Relaxed structures from a DFT study of a (100) superlattice of rutile TiO2 and ZrO2; 5 and 1 cation planes in turn, stress-free

They can include metastable forms, forms that only their symmetry keeps from distorting, and reference structures, such as a clean host or a free molecule. Many lattices were held, and may come from another functional. Learned potentials proposed many of the starting structures, and made any amorphous part.

A crystal, started in the rutile structure (24 O, 10 Ti and 2 Zr atoms), loosely relaxed in PBEsol with the lattice free:
36
Lattice="-0.0067 4.6279 -0.0026 0.0018 -0.0034 6.0134 13.9155 -0.0202 0.0041" pbc="T T T"
Ti 4.62 4.59 0.04
Ti 9.144 4.585 0.052
O 3.726 0.847 1.447
O 13.132 0.829 1.444
O 8.263 0.884 1.441
Ti 2.361 2.278 1.356
Zr 11.583 2.267 1.446
O 0.986 3.669 1.446
O 5.522 3.701 1.44
O 10.033 3.703 1.447
Ti 6.886 2.276 1.553
Ti 0.099 4.599 2.839
O 10.603 1.28 2.947
O 1.469 1.371 2.949
O 5.988 1.386 2.948
O 3.259 3.159 2.945
O 7.781 3.18 2.947
O 12.563 3.25 2.95
Ti 4.621 4.588 3.046
Ti 9.145 4.583 3.059
O 8.264 0.882 4.448
Ti 2.362 2.276 4.362
O 5.522 3.699 4.447
O 3.727 0.845 4.453
O 13.133 0.827 4.451
Zr 11.583 2.265 4.452
O 0.987 3.667 4.453
O 10.034 3.701 4.454
Ti 6.887 2.275 4.56
Ti 0.1 4.597 5.846
O 10.604 1.279 5.954
O 1.47 1.369 5.955
O 5.989 1.385 5.955
O 3.26 3.157 5.952
O 7.782 3.179 5.953
O 12.564 3.248 5.957

A crystal, started in the rutile structure (Ti5ZrO12), relaxed in PBEsol with the lattice free:
{"group": "P2", "cell": {"a": 4.629, "b": 3.01, "c": 13.917, "beta": 90.17}, "sites": [["O", "2e", 0.1916, 0.0006, 0.402], ["O", "2e", 0.1968, 0.0004, 0.727], ["O", "2e", 0.2127, 0.0011, 0.0705], ["O", "2e", 0.2995, 0.499, 0.2386], ["O", "2e", 0.308, 0.4999, 0.5648], ["O", "2e", 0.3103, 0.5022, 0.8889], ["Ti", "1d", 0.5, 0.041, 0.5], ["Ti", "2e", 0.0006, 0.5394, 0.6627], ["Ti", "2e", 0.4999, 0.04, 0.1749], ["Zr", "1a", 0, 0.5027, 0]]}

A crystal, started in the rutile structure (Ti5ZrO12), relaxed in r2SCAN+rVV10 with the lattice free:
{"group": "P2", "cell": {"a": 4.62, "b": 3.014, "c": 13.897, "beta": 90.15}, "sites": [["O", "2e", 0.191, 0.0051, 0.402], ["O", "2e", 0.1961, 0.005, 0.7266], ["O", "2e", 0.2138, 0.0051, 0.0707], ["O", "2e", 0.3001, 0.5042, 0.2387], ["O", "2e", 0.3087, 0.5047, 0.5646], ["O", "2e", 0.31, 0.5057, 0.8884], ["Ti", "1d", 0.5, 0.0296, 0.5], ["Ti", "2e", 0.0003, 0.5268, 0.6625], ["Ti", "2e", 0.4993, 0.0301, 0.8247], ["Zr", "1a", 0, 0.506, 0]]}

A crystal, started in the rutile structure (Ti5ZrO12), relaxed in LDA with the lattice free:
{"group": "P2", "cell": {"a": 4.586, "b": 2.978, "c": 13.794, "beta": 90.07}, "sites": [["O", "2e", 0.191, 0.0099, 0.4022], ["O", "2e", 0.1951, 0.0099, 0.7265], ["O", "2e", 0.2155, 0.01, 0.0707], ["O", "2e", 0.3011, 0.5098, 0.2388], ["O", "2e", 0.3087, 0.5103, 0.8881], ["O", "2e", 0.3089, 0.5099, 0.5647], ["Ti", "1d", 0.5, 0.0168, 0.5], ["Ti", "2e", 0.0003, 0.5151, 0.3376], ["Ti", "2e", 0.4981, 0.0159, 0.8245], ["Zr", "1a", 0, 0.5104, 0]]}
